Relaxed surfaces of LaHI2 (P63/mmc)

Miller indices refer to the conventional cell with roughly a = 4.2 Å, c = 16.7 Å. A slab's termination, or an adsorbate's site, needn't be the most stable one. Unless it was free, the lattice is the bulk crystal's, which may come from another functional.

A (0001) slab (2 H, 4 I and 2 La atoms), relaxed in r2SCAN+rVV10:
8
Lattice="4.2155 0 0 -2.1078 3.6507 0 0 0 27.7761" pbc="T T F"
I 2.108 1.217 7.819
La 0 0 9.996
H 0 2.434 9.998
I 2.108 1.217 12.172
I 0 2.434 15.604
La 0 0 17.78
H 2.108 1.217 17.778
I 0 2.434 19.958
